Relaxed crystal structures

RbNaS (P4/nmm), relaxed in r2SCAN:
{"group": "P4/nmm", "origin": 2, "cell": {"a": 4.697, "c": 7.56}, "sites": [["Rb", "2c", 0.25, 0.25, 0.3505], ["Na", "2a", 0.75, 0.25, 0], ["S", "2c", 0.25, 0.25, 0.7953]]}
